Relaxed structures from a DFT study of the etch step ClF3(g) → ClF (on 1 N) + 2 F (each on 1 Al) (ClF3 breaking its Cl-F bond) on bare AlN(10-10)

They can include metastable forms, forms that only their symmetry keeps from distorting, and reference structures, such as a clean host or a free molecule. Many lattices were held, and may come from another functional. Learned potentials proposed many of the starting structures, and made any amorphous part.

A slab (48 Al, 1 Cl, 3 F and 48 N atoms), relaxed in r2SCAN+rVV10 with the first 48 atoms held:
100
Lattice="10.556 0 0 -4.6852 8.7729 0 0 0 25" pbc="T T F"
N 8.3 0.931 6.001
N 0.482 2.393 6
N 3.22 3.856 6
N 5.958 5.318 6
N -1.861 6.78 6
N 0.877 8.242 6
Al 1.306 0.851 6.201
Al 4.044 2.313 6.201
Al 6.782 3.775 6.202
Al -1.037 5.237 6.201
Al 1.701 6.699 6.201
Al 4.439 8.161 6.201
Al 6.656 0.716 6.763
N 3.024 0.928 6.84
Al -1.162 2.178 6.763
N 5.762 2.39 6.84
Al 1.576 3.64 6.763
N -2.057 3.853 6.84
Al 4.313 5.102 6.763
N 0.681 5.315 6.84
Al -3.505 6.564 6.763
N 3.419 6.777 6.84
Al -0.767 8.026 6.763
N -4.399 8.239 6.84
N 6.92 0.221 8.64
N -0.898 1.683 8.64
N 1.84 3.146 8.64
N 4.577 4.608 8.64
N -3.241 6.07 8.64
N -0.503 7.532 8.64
Al -0.009 0.019 8.68
Al 2.728 1.482 8.68
Al 5.466 2.944 8.681
Al -2.352 4.406 8.681
Al 0.386 5.868 8.68
Al 3.124 7.33 8.68
Al 5.277 0.003 9.512
N 1.644 0.218 9.535
Al 8.015 1.465 9.512
N 4.381 1.68 9.535
Al 0.197 2.927 9.512
N 7.119 3.143 9.536
Al 2.934 4.389 9.512
N -0.699 4.605 9.535
Al 5.673 5.851 9.512
N 2.039 6.067 9.535
Al -2.146 7.314 9.512
N 4.777 7.529 9.535
Al 1.363 0.742 11.335
N 8.294 0.952 11.326
Al 4.1 2.196 11.344
N 0.471 2.413 11.316
Al 6.824 3.659 11.335
N 3.205 3.872 11.326
Al -0.977 5.125 11.333
N 5.944 5.341 11.325
Al 1.773 6.599 11.334
N -1.87 6.796 11.316
Al 4.504 8.049 11.344
N 0.864 8.265 11.324
Al 6.641 0.75 12.189
N 2.999 0.944 12.219
Al -1.165 2.208 12.203
N 5.743 2.411 12.213
Al 1.551 3.658 12.203
N 8.48 3.87 12.18
Al 4.292 5.133 12.189
N 0.677 5.34 12.179
Al -3.513 6.602 12.191
N 3.411 6.804 12.212
Al -0.794 8.053 12.191
N -4.399 8.268 12.219
N 6.938 0.19 14.034
N -0.865 1.651 14.013
N 1.847 3.098 14.013
Al 8.157 4.372 14.025
N 4.593 4.575 14.033
Al 0.44 5.888 14.024
N -3.238 6.067 14
N -0.501 7.527 13.999
Al 2.783 1.462 14.056
Al 5.487 2.899 14.088
Al 3.148 7.287 14.088
Al 5.844 8.736 14.057
N -0.669 4.548 14.544
Al 5.218 0.105 14.68
Al 7.986 1.561 14.683
Al 2.871 4.464 14.683
Al 5.62 5.957 14.679
N 7.143 3.107 14.824
N 2.055 6.025 14.823
N 1.671 0.163 14.871
N 4.397 1.656 14.852
Al 0.173 2.97 14.864
Al -2.102 7.235 14.926
N 4.787 7.501 14.852
F -1.781 6.645 16.445
F 0.303 2.73 16.503
Cl 1.541 0.414 16.779
F 1.224 1.057 18.426

A slab (48 Al, 1 Cl, 3 F and 48 N atoms), relaxed in r2SCAN+rVV10 with the first 48 atoms held:
100
Lattice="10.556 0 0 -4.6852 8.7729 0 0 0 25" pbc="T T F"
N 8.3 0.931 6.001
N 0.482 2.393 6
N 3.22 3.856 6
N 5.958 5.318 6
N -1.861 6.78 6
N 0.877 8.242 6
Al 1.306 0.851 6.201
Al 4.044 2.313 6.201
Al 6.782 3.775 6.202
Al -1.037 5.237 6.201
Al 1.701 6.699 6.201
Al 4.439 8.161 6.201
Al 6.656 0.716 6.763
N 3.024 0.928 6.84
Al -1.162 2.178 6.763
N 5.762 2.39 6.84
Al 1.576 3.64 6.763
N -2.057 3.853 6.84
Al 4.313 5.102 6.763
N 0.681 5.315 6.84
Al -3.505 6.564 6.763
N 3.419 6.777 6.84
Al -0.767 8.026 6.763
N -4.399 8.239 6.84
N 6.92 0.221 8.64
N -0.898 1.683 8.64
N 1.84 3.146 8.64
N 4.577 4.608 8.64
N -3.241 6.07 8.64
N -0.503 7.532 8.64
Al -0.009 0.019 8.68
Al 2.728 1.482 8.68
Al 5.466 2.944 8.681
Al -2.352 4.406 8.681
Al 0.386 5.868 8.68
Al 3.124 7.33 8.68
Al 5.277 0.003 9.512
N 1.644 0.218 9.535
Al 8.015 1.465 9.512
N 4.381 1.68 9.535
Al 0.197 2.927 9.512
N 7.119 3.143 9.536
Al 2.934 4.389 9.512
N -0.699 4.605 9.535
Al 5.673 5.851 9.512
N 2.039 6.067 9.535
Al -2.146 7.314 9.512
N 4.777 7.529 9.535
Al 1.362 0.745 11.335
N 8.295 0.952 11.326
Al 4.103 2.198 11.346
N 0.471 2.413 11.315
Al 6.831 3.656 11.336
N 3.205 3.872 11.326
Al -0.977 5.126 11.332
N 5.945 5.339 11.323
Al 1.771 6.592 11.335
N -1.871 6.798 11.314
Al 4.501 8.048 11.345
N 0.866 8.264 11.322
Al 6.642 0.75 12.188
N 2.995 0.948 12.225
Al -1.165 2.208 12.2
N 5.744 2.413 12.219
Al 1.551 3.658 12.2
N -2.069 3.872 12.195
Al 4.292 5.133 12.188
N 0.671 5.335 12.195
Al -3.517 6.604 12.183
N 3.409 6.804 12.219
Al -0.795 8.059 12.182
N -4.4 8.273 12.224
N 6.942 0.199 14.03
N -0.864 1.66 14.016
N 1.84 3.105 14.014
Al 8.127 4.369 14.01
N 4.584 4.577 14.03
Al 0.46 5.913 14.01
N 7.308 6.06 13.983
N -0.491 7.534 13.982
Al 2.786 1.478 14.059
Al 5.482 2.904 14.103
Al 3.148 7.295 14.103
Al 5.833 8.742 14.058
N -0.682 4.575 14.571
Al 5.22 0.112 14.671
Al 7.981 1.576 14.679
Al 2.861 4.479 14.679
Al 5.614 5.959 14.671
N 7.134 3.116 14.845
N 2.052 6.04 14.844
N 1.682 0.148 14.871
N 4.394 1.656 14.862
Al 0.18 2.961 14.886
Al -2.094 7.217 14.885
N 4.79 7.505 14.862
F -1.745 6.582 16.386
F 0.296 2.762 16.524
Cl 1.601 0.289 16.754
F 1.173 1.005 18.357
